Relaxed surfaces of V3B2CrC4Ti2 (Pmmn)

Miller indices refer to the conventional cell with roughly a = 3.0 Å, b = 3.0 Å, c = 24.9 Å. A slab's termination, or an adsorbate's site, needn't be the most stable one. Unless it was free, the lattice is the bulk crystal's, which may come from another functional.

A (001) slab (4 B, 8 C, 2 Cr, 4 Ti and 6 V atoms), relaxed in r2SCAN with the first 12 atoms held:
24
Lattice="2.9748 0 0 0 2.9928 0 0 0 37.4694" pbc="T T F"
C 0.744 0.748 6.069
V 2.231 2.245 6.228
C 2.231 2.245 8.133
V 0.744 0.748 8.196
C 0.744 0.748 10.257
Ti 2.231 2.245 10.294
Ti 0.744 0.748 12.458
C 2.231 2.245 12.489
V 2.231 2.245 14.532
C 0.744 0.748 14.572
Cr 0.744 0.748 16.45
B 2.231 2.245 17.044
B 0.744 2.245 18.049
V 2.231 0.748 18.732
V 0.744 2.245 20.392
B 2.231 0.748 21.074
B 0.744 0.748 22.08
Cr 2.231 2.245 22.675
V 0.744 0.748 24.584
C 2.231 2.245 24.552
C 0.744 0.748 26.648
Ti 2.231 2.245 26.654
Ti 0.744 0.748 28.763
C 2.231 2.245 28.887

A (001) slab with F added as an adsorbate (20 B, 40 C, 10 Cr, 1 F, 20 Ti and 30 V atoms), relaxed in r2SCAN with the first 60 atoms held:
121
Lattice="-5.9496 2.9928 0 -2.9748 -5.9856 0 0 0 37.4694" pbc="T T F"
C -8.181 -2.245 6.069
C -5.206 -2.245 6.069
C -2.231 -2.245 6.069
C -5.206 0.748 6.069
C -2.231 0.748 6.069
V -6.693 -3.741 6.228
V -3.719 -3.741 6.228
V -6.693 -0.748 6.228
V -3.719 -0.748 6.228
V -0.744 -0.748 6.228
C -6.693 -3.741 8.133
C -3.719 -3.741 8.133
C -6.693 -0.748 8.133
C -3.719 -0.748 8.133
C -0.744 -0.748 8.133
V -8.181 -2.245 8.196
V -5.206 -2.245 8.196
V -2.231 -2.245 8.196
V -5.206 0.748 8.196
V -2.231 0.748 8.196
Ti -6.693 -3.741 10.294
Ti -3.719 -3.741 10.294
C -8.181 -2.245 10.257
C -5.206 -2.245 10.257
C -2.231 -2.245 10.257
Ti -6.693 -0.748 10.294
Ti -3.719 -0.748 10.294
Ti -0.744 -0.748 10.294
C -5.206 0.748 10.257
C -2.231 0.748 10.257
C -6.693 -3.741 12.489
C -3.719 -3.741 12.489
Ti -8.181 -2.245 12.458
Ti -5.206 -2.245 12.458
Ti -2.231 -2.245 12.458
C -6.693 -0.748 12.489
C -3.719 -0.748 12.489
C -0.744 -0.748 12.489
Ti -5.206 0.748 12.458
Ti -2.231 0.748 12.458
V -6.693 -3.741 14.532
V -3.719 -3.741 14.532
V -6.693 -0.748 14.532
V -3.719 -0.748 14.532
V -0.744 -0.748 14.532
C -8.181 -2.245 14.572
C -5.206 -2.245 14.572
C -2.231 -2.245 14.572
C -5.206 0.748 14.572
C -2.231 0.748 14.572
Cr -8.181 -2.245 16.45
Cr -5.206 -2.245 16.45
Cr -2.231 -2.245 16.45
Cr -5.206 0.748 16.45
Cr -2.231 0.748 16.45
B -6.693 -3.741 17.044
B -3.719 -3.741 17.044
B -6.693 -0.748 17.044
B -3.719 -0.748 17.044
B -0.744 -0.748 17.044
B -5.206 -3.741 18.05
B -2.231 -3.741 18.05
B -5.206 -0.748 18.05
B -2.231 -0.748 18.05
B -5.206 2.245 18.05
V -3.719 -5.237 18.733
V -6.693 -2.245 18.733
V -3.718 -2.245 18.733
V -6.693 0.748 18.733
V -3.719 0.748 18.733
V -5.206 -3.741 20.393
V -2.231 -3.741 20.394
V -5.206 -0.749 20.394
V -2.231 -0.748 20.394
V -5.206 2.245 20.394
B -3.718 -5.237 21.078
B -6.693 -2.245 21.078
B -3.718 -2.244 21.076
B -6.693 0.748 21.075
B -3.719 0.748 21.076
B -8.181 -2.245 22.087
B -5.206 -2.245 22.087
B -2.231 -2.245 22.087
B -5.206 0.749 22.087
B -2.231 0.748 22.087
Cr -6.69 -3.742 22.675
Cr -3.722 -3.74 22.675
Cr -0.746 -0.751 22.674
Cr -6.691 -0.745 22.674
Cr -3.719 -0.748 22.677
C -6.693 -3.741 24.558
C -3.719 -3.741 24.558
V -8.181 -2.245 24.593
V -5.208 -2.246 24.592
V -2.23 -2.247 24.593
C -6.693 -0.748 24.559
C -3.719 -0.748 24.559
C -0.744 -0.749 24.559
V -2.229 0.749 24.592
V -5.207 0.75 24.593
C -8.181 -2.245 26.609
Ti -3.705 -3.756 26.682
Ti -6.707 -3.726 26.682
C -2.23 -2.252 26.655
C -5.213 -2.246 26.654
Ti -6.708 -0.762 26.682
Ti -3.719 -0.748 26.658
Ti -0.729 -0.735 26.682
C -2.224 0.75 26.654
C -5.207 0.755 26.655
Ti -5.199 -2.249 28.768
Ti -2.226 -2.237 28.768
Ti -5.211 0.74 28.768
Ti -2.238 0.753 28.768
C -6.684 -3.753 28.89
C -3.728 -3.729 28.89
C -0.755 -0.757 28.89
C -6.682 -0.739 28.89
C -3.719 -0.748 28.874
Ti -8.181 -2.245 29.208
F -8.181 -2.245 30.997

A (001) slab with F added as an adsorbate (20 B, 40 C, 10 Cr, 1 F, 20 Ti and 30 V atoms), relaxed in r2SCAN with the first 60 atoms held:
121
Lattice="-5.9496 2.9928 0 -2.9748 -5.9856 0 0 0 37.4694" pbc="T T F"
C -6.693 -3.741 6.075
C -3.719 -3.741 6.075
C -6.693 -0.748 6.075
C -3.719 -0.748 6.075
C -0.744 -0.748 6.075
Ti -8.181 -2.245 6.198
Ti -5.206 -2.245 6.198
Ti -2.231 -2.245 6.198
Ti -5.206 0.748 6.198
Ti -2.231 0.748 6.198
Ti -6.693 -3.741 8.307
Ti -3.719 -3.741 8.307
C -8.181 -2.245 8.314
C -5.206 -2.245 8.314
C -2.231 -2.245 8.314
Ti -6.693 -0.748 8.307
Ti -3.719 -0.748 8.307
Ti -0.744 -0.748 8.307
C -5.206 0.748 8.314
C -2.231 0.748 8.314
C -6.693 -3.741 10.415
C -3.719 -3.741 10.415
V -8.181 -2.245 10.375
V -5.206 -2.245 10.375
V -2.231 -2.245 10.375
C -6.693 -0.748 10.415
C -3.719 -0.748 10.415
C -0.744 -0.748 10.415
V -5.206 0.748 10.375
V -2.231 0.748 10.375
Cr -6.693 -3.741 12.293
Cr -3.719 -3.741 12.293
Cr -6.693 -0.748 12.293
Cr -3.719 -0.748 12.293
Cr -0.744 -0.748 12.293
B -8.181 -2.245 12.887
B -5.206 -2.245 12.887
B -2.231 -2.245 12.887
B -5.206 0.748 12.887
B -2.231 0.748 12.887
B -3.719 -5.237 13.892
B -6.693 -2.245 13.892
B -3.719 -2.245 13.892
B -6.693 0.748 13.892
B -3.719 0.748 13.892
V -5.206 -3.741 14.575
V -2.231 -3.741 14.575
V -5.206 -0.748 14.575
V -2.231 -0.748 14.575
V -5.206 2.245 14.575
V -3.719 -5.237 16.237
V -6.693 -2.245 16.237
V -3.719 -2.245 16.237
V -6.693 0.748 16.237
V -3.719 0.748 16.237
B -5.206 -3.741 16.92
B -2.231 -3.741 16.92
B -5.206 -0.748 16.92
B -2.231 -0.748 16.92
B -5.206 2.245 16.92
B -6.693 -3.741 17.926
B -3.719 -3.741 17.926
B -6.693 -0.748 17.926
B -3.718 -0.748 17.926
B -0.744 -0.748 17.926
Cr -8.181 -2.244 18.519
Cr -5.206 -2.245 18.519
Cr -2.231 -2.244 18.519
Cr -5.206 0.748 18.519
Cr -2.231 0.748 18.518
V -6.693 -3.742 20.437
V -3.72 -3.741 20.437
C -8.181 -2.245 20.4
C -5.206 -2.245 20.4
C -2.231 -2.244 20.4
V -6.693 -0.748 20.434
V -3.717 -0.748 20.437
V -0.744 -0.747 20.437
C -5.206 0.749 20.4
C -2.231 0.748 20.401
C -6.693 -3.742 22.485
C -3.72 -3.741 22.485
Ti -8.182 -2.246 22.514
Ti -5.205 -2.246 22.513
Ti -2.232 -2.243 22.513
C -6.693 -0.748 22.482
C -3.717 -0.748 22.485
C -0.744 -0.747 22.485
Ti -5.205 0.749 22.514
Ti -2.231 0.748 22.521
Ti -6.697 -3.742 24.695
Ti -3.72 -3.737 24.695
C -8.18 -2.244 24.714
C -5.207 -2.244 24.713
C -2.23 -2.245 24.713
Ti -3.717 -0.752 24.695
Ti -6.693 -0.748 24.653
Ti -0.74 -0.747 24.695
C -5.207 0.747 24.714
C -2.231 0.748 24.72
C -6.695 -3.742 26.838
C -3.721 -3.74 26.837
V -2.178 -2.321 26.785
V -8.106 -2.19 26.785
V -5.259 -2.168 26.785
C -6.693 -0.748 26.833
C -3.716 -0.75 26.837
C -0.742 -0.747 26.838
V -5.28 0.693 26.785
V -2.231 0.748 26.775
V -6.698 -3.757 28.731
V -3.736 -3.737 28.731
V -3.701 -0.752 28.731
V -0.739 -0.732 28.731
C -8.199 -2.258 28.889
C -5.193 -2.263 28.888
C -2.244 -2.226 28.888
C -2.231 0.748 28.873
C -5.188 0.762 28.889
V -6.693 -0.748 29.004
F -6.693 -0.748 30.794

A (001) slab (20 B, 40 C, 10 Cr, 20 Ti and 30 V atoms), relaxed in r2SCAN with the first 60 atoms held:
120
Lattice="-5.9496 2.9928 0 -2.9748 -5.9856 0 0 0 37.4694" pbc="T T F"
C -8.181 -2.245 6.069
C -5.206 -2.245 6.069
C -2.231 -2.245 6.069
C -5.206 0.748 6.069
C -2.231 0.748 6.069
V -6.693 -3.741 6.228
V -3.719 -3.741 6.228
V -6.693 -0.748 6.228
V -3.719 -0.748 6.228
V -0.744 -0.748 6.228
C -6.693 -3.741 8.133
C -3.719 -3.741 8.133
C -6.693 -0.748 8.133
C -3.719 -0.748 8.133
C -0.744 -0.748 8.133
V -8.181 -2.245 8.196
V -5.206 -2.245 8.196
V -2.231 -2.245 8.196
V -5.206 0.748 8.196
V -2.231 0.748 8.196
Ti -6.693 -3.741 10.294
Ti -3.719 -3.741 10.294
C -8.181 -2.245 10.257
C -5.206 -2.245 10.257
C -2.231 -2.245 10.257
Ti -6.693 -0.748 10.294
Ti -3.719 -0.748 10.294
Ti -0.744 -0.748 10.294
C -5.206 0.748 10.257
C -2.231 0.748 10.257
C -6.693 -3.741 12.489
C -3.719 -3.741 12.489
Ti -8.181 -2.245 12.458
Ti -5.206 -2.245 12.458
Ti -2.231 -2.245 12.458
C -6.693 -0.748 12.489
C -3.719 -0.748 12.489
C -0.744 -0.748 12.489
Ti -5.206 0.748 12.458
Ti -2.231 0.748 12.458
V -6.693 -3.741 14.532
V -3.719 -3.741 14.532
V -6.693 -0.748 14.532
V -3.719 -0.748 14.532
V -0.744 -0.748 14.532
C -8.181 -2.245 14.572
C -5.206 -2.245 14.572
C -2.231 -2.245 14.572
C -5.206 0.748 14.572
C -2.231 0.748 14.572
Cr -8.181 -2.245 16.45
Cr -5.206 -2.245 16.45
Cr -2.231 -2.245 16.45
Cr -5.206 0.748 16.45
Cr -2.231 0.748 16.45
B -6.693 -3.741 17.044
B -3.719 -3.741 17.044
B -6.693 -0.748 17.044
B -3.719 -0.748 17.044
B -0.744 -0.748 17.044
B -5.206 -3.741 18.05
B -2.231 -3.741 18.05
B -5.206 -0.748 18.05
B -2.231 -0.748 18.05
B -5.206 2.245 18.05
V -3.719 -5.237 18.732
V -6.693 -2.245 18.732
V -3.719 -2.245 18.732
V -6.693 0.748 18.732
V -3.719 0.748 18.732
V -5.206 -3.741 20.395
V -2.231 -3.741 20.395
V -5.206 -0.748 20.395
V -2.231 -0.748 20.395
V -5.206 2.245 20.395
B -3.719 -5.237 21.077
B -6.693 -2.245 21.077
B -3.719 -2.245 21.077
B -6.693 0.748 21.077
B -3.719 0.748 21.077
B -8.181 -2.245 22.083
B -5.206 -2.245 22.083
B -2.231 -2.245 22.083
B -5.206 0.748 22.083
B -2.231 0.748 22.083
Cr -6.693 -3.741 22.678
Cr -3.718 -3.741 22.678
Cr -6.693 -0.748 22.678
Cr -3.719 -0.748 22.678
Cr -0.744 -0.748 22.678
C -6.693 -3.741 24.556
C -3.718 -3.741 24.556
V -8.181 -2.245 24.588
V -5.206 -2.245 24.588
V -2.231 -2.245 24.588
C -6.693 -0.748 24.556
C -3.719 -0.748 24.556
C -0.744 -0.748 24.556
V -5.206 0.748 24.588
V -2.231 0.748 24.588
Ti -6.693 -3.741 26.66
Ti -3.718 -3.741 26.66
C -8.181 -2.245 26.652
C -5.206 -2.245 26.651
C -2.231 -2.245 26.651
Ti -6.693 -0.748 26.66
Ti -3.719 -0.748 26.66
Ti -0.744 -0.748 26.66
C -5.206 0.748 26.651
C -2.231 0.748 26.651
Ti -8.181 -2.245 28.768
Ti -5.206 -2.245 28.767
Ti -2.231 -2.245 28.767
Ti -5.206 0.748 28.767
Ti -2.231 0.748 28.767
C -6.693 -3.741 28.888
C -3.719 -3.741 28.888
C -6.693 -0.748 28.888
C -3.719 -0.748 28.888
C -0.744 -0.748 28.888
